Relaxed structures from a DFT study of CH3C(CH)CH2 adsorbed on Ru(10-15)

They can include metastable forms and reference structures, such as a clean host or a free molecule. Learned potentials proposed many of the starting structures, and made any amorphous part.

A slab (C4H6Ru80), relaxed in rev-vdW-DF2 with the first 40 atoms held:
90
Lattice="12.5651 0 0 -1.1695 10.7792 0 0 0 25" pbc="T T F"
Ru 6.883 0.747 6
Ru 6.591 3.442 6
Ru 6.299 6.136 6
Ru 6.006 8.831 6
Ru 0.308 0.034 6.134
Ru 0.016 2.728 6.134
Ru -0.276 5.423 6.134
Ru -0.569 8.118 6.134
Ru 4.544 1.856 6.803
Ru 4.252 4.551 6.803
Ru 3.96 7.246 6.803
Ru 3.667 9.941 6.803
Ru 10.535 1.143 6.937
Ru 10.242 3.838 6.937
Ru 9.95 6.533 6.937
Ru 9.657 9.227 6.937
Ru 2.498 0.271 7.607
Ru 2.205 2.966 7.607
Ru 1.913 5.661 7.607
Ru 1.621 8.355 7.607
Ru 8.196 2.252 7.741
Ru 7.903 4.947 7.741
Ru 7.611 7.642 7.741
Ru 7.318 10.337 7.741
Ru 0.159 1.381 8.411
Ru -0.134 4.075 8.411
Ru -0.426 6.77 8.411
Ru -0.718 9.465 8.411
Ru 6.149 0.667 8.544
Ru 5.857 3.362 8.544
Ru 5.564 6.057 8.544
Ru 5.272 8.752 8.544
Ru 10.385 2.49 9.214
Ru 10.092 5.185 9.214
Ru 9.8 7.88 9.214
Ru 9.508 10.574 9.214
Ru 3.81 1.777 9.348
Ru 3.518 4.471 9.348
Ru 3.225 7.166 9.348
Ru 2.933 9.861 9.348
Ru 8.34 0.909 9.994
Ru 8.054 3.599 10.014
Ru 7.761 6.295 10.008
Ru 7.475 8.991 10.02
Ru 1.762 0.19 10.111
Ru 1.472 2.887 10.108
Ru 1.181 5.58 10.111
Ru 0.892 8.274 10.113
Ru 6.005 2.015 10.797
Ru 5.711 4.709 10.794
Ru 5.427 7.411 10.803
Ru 5.127 10.102 10.772
Ru 11.968 1.3 10.931
Ru 11.678 3.995 10.931
Ru 11.386 6.689 10.932
Ru 11.095 9.382 10.935
Ru 3.902 0.428 11.615
Ru 3.624 3.13 11.64
Ru 3.038 8.518 11.649
Ru 9.336 5.103 11.742
Ru 3.338 5.816 11.658
Ru 9.046 7.797 11.742
Ru 8.776 10.501 11.713
Ru 9.614 2.4 11.754
Ru 1.571 1.536 12.321
Ru 1.289 4.229 12.323
Ru 0.992 6.922 12.328
Ru 0.706 9.619 12.321
Ru 7.61 0.844 12.518
Ru 7.257 3.493 12.474
Ru 6.963 6.205 12.469
Ru 6.708 8.868 12.492
Ru 11.883 2.655 13.077
Ru 11.59 5.347 13.076
Ru 11.3 8.044 13.081
Ru 11.015 10.736 13.081
Ru 5.024 4.642 13.222
Ru 4.71 7.284 13.228
Ru 5.247 1.99 13.255
Ru 4.358 9.989 13.276
C 6.369 10.402 14.166
H 7.213 9.675 14.391
C 5.49 0.654 15.022
H 5.944 1.717 15.051
C 5.336 10.401 15.164
H 4.621 0.591 15.687
H 5.862 8.511 16.068
C 5.321 9.436 16.318
H 4.292 9.175 16.604
H 5.807 9.891 17.199

A slab (C4H6Ru80), relaxed in rev-vdW-DF2 with the first 40 atoms held:
90
Lattice="12.5651 0 0 -1.1695 10.7792 0 0 0 25" pbc="T T F"
Ru 6.883 0.747 6
Ru 6.591 3.442 6
Ru 6.299 6.136 6
Ru 6.006 8.831 6
Ru 0.308 0.034 6.134
Ru 0.016 2.728 6.134
Ru -0.276 5.423 6.134
Ru -0.569 8.118 6.134
Ru 4.544 1.856 6.803
Ru 4.252 4.551 6.803
Ru 3.96 7.246 6.803
Ru 3.667 9.941 6.803
Ru 10.535 1.143 6.937
Ru 10.242 3.838 6.937
Ru 9.95 6.533 6.937
Ru 9.657 9.227 6.937
Ru 2.498 0.271 7.607
Ru 2.205 2.966 7.607
Ru 1.913 5.661 7.607
Ru 1.621 8.355 7.607
Ru 8.196 2.252 7.741
Ru 7.903 4.947 7.741
Ru 7.611 7.642 7.741
Ru 7.318 10.337 7.741
Ru 0.159 1.381 8.411
Ru -0.134 4.075 8.411
Ru -0.426 6.77 8.411
Ru -0.718 9.465 8.411
Ru 6.149 0.667 8.544
Ru 5.857 3.362 8.544
Ru 5.564 6.057 8.544
Ru 5.272 8.752 8.544
Ru 10.385 2.49 9.214
Ru 10.092 5.185 9.214
Ru 9.8 7.88 9.214
Ru 9.508 10.574 9.214
Ru 3.81 1.777 9.348
Ru 3.518 4.471 9.348
Ru 3.225 7.166 9.348
Ru 2.933 9.861 9.348
Ru 8.349 0.902 10.004
Ru 8.059 3.605 10.007
Ru 7.76 6.298 10.004
Ru 7.472 8.992 10.01
Ru 1.771 0.191 10.123
Ru 1.477 2.883 10.117
Ru 1.185 5.584 10.124
Ru 0.892 8.267 10.121
Ru 6.004 2.013 10.795
Ru 5.707 4.711 10.796
Ru 5.419 7.404 10.794
Ru 5.125 10.098 10.796
Ru 11.969 1.296 10.94
Ru 11.68 4.002 10.945
Ru 11.373 6.706 10.894
Ru 11.086 9.385 10.931
Ru 3.929 0.42 11.645
Ru 3.65 3.121 11.637
Ru 3.048 8.507 11.645
Ru 9.611 2.404 11.737
Ru 9.347 5.11 11.722
Ru 3.344 5.813 11.652
Ru 9.048 7.789 11.739
Ru 8.751 10.498 11.743
Ru 1.596 1.498 12.325
Ru 1.301 4.232 12.342
Ru 0.957 6.903 12.335
Ru 0.691 9.61 12.324
Ru 7.556 0.819 12.468
Ru 7.26 3.512 12.469
Ru 6.967 6.211 12.469
Ru 6.672 8.904 12.472
Ru 11.908 2.656 13.127
Ru 11.556 5.323 13.136
Ru 11.294 8.041 13.082
Ru 11.014 10.698 13.082
Ru 5.327 1.942 13.227
Ru 5.042 4.637 13.232
Ru 4.736 7.328 13.228
Ru 4.445 10.025 13.231
H 1.577 4.135 14.362
C 1.058 3.134 14.491
H 1.785 2.377 14.819
C 11.407 4.144 14.774
C -0.198 3.207 15.224
H 10.454 4.18 15.323
H 0.048 1.309 16.228
C 12.136 2.287 16.394
H 11.064 2.131 16.573
H 0.016 2.72 17.306

A slab (C4H6Ru80), relaxed in rev-vdW-DF2 with the first 40 atoms held:
90
Lattice="12.5651 0 0 -1.1695 10.7792 0 0 0 25" pbc="T T F"
Ru 6.883 0.747 6
Ru 6.591 3.442 6
Ru 6.299 6.136 6
Ru 6.006 8.831 6
Ru 0.308 0.034 6.134
Ru 0.016 2.728 6.134
Ru -0.276 5.423 6.134
Ru -0.569 8.118 6.134
Ru 4.544 1.856 6.803
Ru 4.252 4.551 6.803
Ru 3.96 7.246 6.803
Ru 3.667 9.941 6.803
Ru 10.535 1.143 6.937
Ru 10.242 3.838 6.937
Ru 9.95 6.533 6.937
Ru 9.657 9.227 6.937
Ru 2.498 0.271 7.607
Ru 2.205 2.966 7.607
Ru 1.913 5.661 7.607
Ru 1.621 8.355 7.607
Ru 8.196 2.252 7.741
Ru 7.903 4.947 7.741
Ru 7.611 7.642 7.741
Ru 7.318 10.337 7.741
Ru 0.159 1.381 8.411
Ru -0.134 4.075 8.411
Ru -0.426 6.77 8.411
Ru -0.718 9.465 8.411
Ru 6.149 0.667 8.544
Ru 5.857 3.362 8.544
Ru 5.564 6.057 8.544
Ru 5.272 8.752 8.544
Ru 10.385 2.49 9.214
Ru 10.092 5.185 9.214
Ru 9.8 7.88 9.214
Ru 9.508 10.574 9.214
Ru 3.81 1.777 9.348
Ru 3.518 4.471 9.348
Ru 3.225 7.166 9.348
Ru 2.933 9.861 9.348
Ru 8.348 0.903 10.013
Ru 8.06 3.606 10.01
Ru 7.759 6.295 10.009
Ru 7.472 8.989 10.009
Ru 1.769 0.189 10.115
Ru 1.473 2.886 10.112
Ru 1.178 5.582 10.107
Ru 0.89 8.275 10.111
Ru 6.005 1.999 10.778
Ru 5.704 4.715 10.802
Ru 5.419 7.396 10.795
Ru 5.126 10.107 10.791
Ru 11.972 1.297 10.933
Ru 11.676 3.995 10.932
Ru 11.384 6.69 10.932
Ru 11.091 9.382 10.933
Ru 3.626 3.122 11.613
Ru 3.331 5.816 11.642
Ru 3.911 0.436 11.652
Ru 9.641 2.41 11.725
Ru 9.331 5.104 11.744
Ru 9.044 7.797 11.74
Ru 3.05 8.518 11.657
Ru 8.75 10.493 11.745
Ru 1.579 1.534 12.322
Ru 1.283 4.228 12.316
Ru 0.991 6.929 12.323
Ru 0.7 9.615 12.327
Ru 7.581 0.797 12.475
Ru 7.292 3.514 12.487
Ru 6.952 6.203 12.482
Ru 6.668 8.904 12.464
Ru 11.885 2.654 13.078
Ru 11.593 5.348 13.077
Ru 11.303 8.043 13.079
Ru 11.008 10.739 13.079
Ru 4.736 7.337 13.229
Ru 4.435 10.01 13.224
Ru 5.28 1.889 13.287
Ru 4.978 4.73 13.287
H 7.636 3.473 14.42
C 7.134 2.451 14.556
C 4.897 3.405 14.815
H 7.881 1.718 14.897
C 5.893 2.513 15.303
H 3.937 3.442 15.354
H 6.219 0.684 16.405
C 5.697 1.647 16.518
H 4.632 1.453 16.704
H 6.115 2.15 17.407

A slab (C4H6Ru80), relaxed in rev-vdW-DF2 with the first 40 atoms held:
90
Lattice="12.5651 0 0 -1.1695 10.7792 0 0 0 25" pbc="T T F"
Ru 6.883 0.747 6
Ru 6.591 3.442 6
Ru 6.299 6.136 6
Ru 6.006 8.831 6
Ru 0.308 0.034 6.134
Ru 0.016 2.728 6.134
Ru -0.276 5.423 6.134
Ru -0.569 8.118 6.134
Ru 4.544 1.856 6.803
Ru 4.252 4.551 6.803
Ru 3.96 7.246 6.803
Ru 3.667 9.941 6.803
Ru 10.535 1.143 6.937
Ru 10.242 3.838 6.937
Ru 9.95 6.533 6.937
Ru 9.657 9.227 6.937
Ru 2.498 0.271 7.607
Ru 2.205 2.966 7.607
Ru 1.913 5.661 7.607
Ru 1.621 8.355 7.607
Ru 8.196 2.252 7.741
Ru 7.903 4.947 7.741
Ru 7.611 7.642 7.741
Ru 7.318 10.337 7.741
Ru 0.159 1.381 8.411
Ru -0.134 4.075 8.411
Ru -0.426 6.77 8.411
Ru -0.718 9.465 8.411
Ru 6.149 0.667 8.544
Ru 5.857 3.362 8.544
Ru 5.564 6.057 8.544
Ru 5.272 8.752 8.544
Ru 10.385 2.49 9.214
Ru 10.092 5.185 9.214
Ru 9.8 7.88 9.214
Ru 9.508 10.574 9.214
Ru 3.81 1.777 9.348
Ru 3.518 4.471 9.348
Ru 3.225 7.166 9.348
Ru 2.933 9.861 9.348
Ru 8.358 0.903 10.011
Ru 8.054 3.598 10.003
Ru 7.764 6.301 10.006
Ru 7.466 8.991 9.986
Ru 1.762 0.189 10.113
Ru 1.476 2.886 10.111
Ru 1.181 5.582 10.111
Ru 0.885 8.276 10.111
Ru 6.002 2.021 10.798
Ru 5.708 4.709 10.793
Ru 5.425 7.409 10.794
Ru 5.138 10.093 10.778
Ru 11.964 1.297 10.935
Ru 11.678 3.994 10.931
Ru 11.382 6.69 10.934
Ru 11.089 9.384 10.933
Ru 3.903 0.446 11.626
Ru 3.038 8.494 11.636
Ru 9.625 2.407 11.74
Ru 3.638 3.119 11.66
Ru 9.333 5.104 11.743
Ru 3.338 5.814 11.657
Ru 9.032 7.803 11.744
Ru 8.753 10.485 11.735
Ru 1.571 1.533 12.325
Ru 1.287 4.231 12.323
Ru 0.99 6.925 12.324
Ru 0.702 9.618 12.319
Ru 7.567 0.854 12.491
Ru 7.266 3.546 12.46
Ru 6.985 6.187 12.455
Ru 6.672 8.885 12.543
Ru 11.881 2.657 13.078
Ru 11.59 5.347 13.078
Ru 11.3 8.041 13.081
Ru 11.009 10.738 13.08
Ru 5.317 1.968 13.24
Ru 5.021 4.631 13.218
Ru 4.356 10.018 13.233
Ru 4.72 7.284 13.252
H 8.012 0.726 14.425
C 5.877 8.893 14.443
C 6.895 0.598 14.65
H 5.766 7.931 15.031
C 5.403 10.042 15.152
H 6.583 1.433 15.303
C 4.636 9.918 16.444
H 4.167 8.931 16.541
H 3.849 10.685 16.511
H 5.317 10.066 17.3

A slab (C4H6Ru80), relaxed in rev-vdW-DF2 with the first 40 atoms held:
90
Lattice="12.5651 0 0 -1.1695 10.7792 0 0 0 25" pbc="T T F"
Ru 6.883 0.747 6
Ru 6.591 3.442 6
Ru 6.299 6.136 6
Ru 6.006 8.831 6
Ru 0.308 0.034 6.134
Ru 0.016 2.728 6.134
Ru -0.276 5.423 6.134
Ru -0.569 8.118 6.134
Ru 4.544 1.856 6.803
Ru 4.252 4.551 6.803
Ru 3.96 7.246 6.803
Ru 3.667 9.941 6.803
Ru 10.535 1.143 6.937
Ru 10.242 3.838 6.937
Ru 9.95 6.533 6.937
Ru 9.657 9.227 6.937
Ru 2.498 0.271 7.607
Ru 2.205 2.966 7.607
Ru 1.913 5.661 7.607
Ru 1.621 8.355 7.607
Ru 8.196 2.252 7.741
Ru 7.903 4.947 7.741
Ru 7.611 7.642 7.741
Ru 7.318 10.337 7.741
Ru 0.159 1.381 8.411
Ru -0.134 4.075 8.411
Ru -0.426 6.77 8.411
Ru -0.718 9.465 8.411
Ru 6.149 0.667 8.544
Ru 5.857 3.362 8.544
Ru 5.564 6.057 8.544
Ru 5.272 8.752 8.544
Ru 10.385 2.49 9.214
Ru 10.092 5.185 9.214
Ru 9.8 7.88 9.214
Ru 9.508 10.574 9.214
Ru 3.81 1.777 9.348
Ru 3.518 4.471 9.348
Ru 3.225 7.166 9.348
Ru 2.933 9.861 9.348
Ru 8.349 0.907 10.018
Ru 8.054 3.604 10.01
Ru 7.765 6.295 10.011
Ru 7.469 8.988 10.013
Ru 1.763 0.191 10.109
Ru 1.473 2.887 10.109
Ru 1.184 5.579 10.112
Ru 0.883 8.274 10.108
Ru 5.998 2.018 10.793
Ru 5.712 4.704 10.792
Ru 5.41 7.411 10.792
Ru 5.122 10.101 10.793
Ru 11.969 1.3 10.933
Ru 11.678 3.995 10.934
Ru 11.383 6.687 10.934
Ru 11.097 9.381 10.931
Ru 3.93 0.438 11.611
Ru 3.635 3.115 11.65
Ru 3.036 8.495 11.622
Ru 9.625 2.411 11.745
Ru 9.34 5.104 11.74
Ru 3.349 5.826 11.66
Ru 9.04 7.798 11.747
Ru 8.743 10.495 11.745
Ru 1.576 1.531 12.318
Ru 1.286 4.231 12.325
Ru 0.991 6.92 12.324
Ru 0.71 9.62 12.314
Ru 7.584 0.822 12.459
Ru 7.248 3.506 12.481
Ru 6.96 6.218 12.466
Ru 6.701 8.897 12.462
Ru 11.889 2.652 13.077
Ru 11.598 5.348 13.079
Ru 11.305 8.045 13.078
Ru 11.01 10.736 13.076
Ru 5.036 4.64 13.228
Ru 4.739 7.321 13.242
Ru 5.311 2.034 13.308
Ru 4.401 9.981 13.301
C 5.179 0.688 14.792
H 4.125 0.618 15.122
H 7.915 0.936 15.091
C 4.96 10.505 15.312
C 4.477 9.153 15.373
H 7.06 10 15.512
H 3.425 8.963 15.605
C 7.548 0.07 15.67
H 5.176 8.375 15.707
H 7.593 0.355 16.737
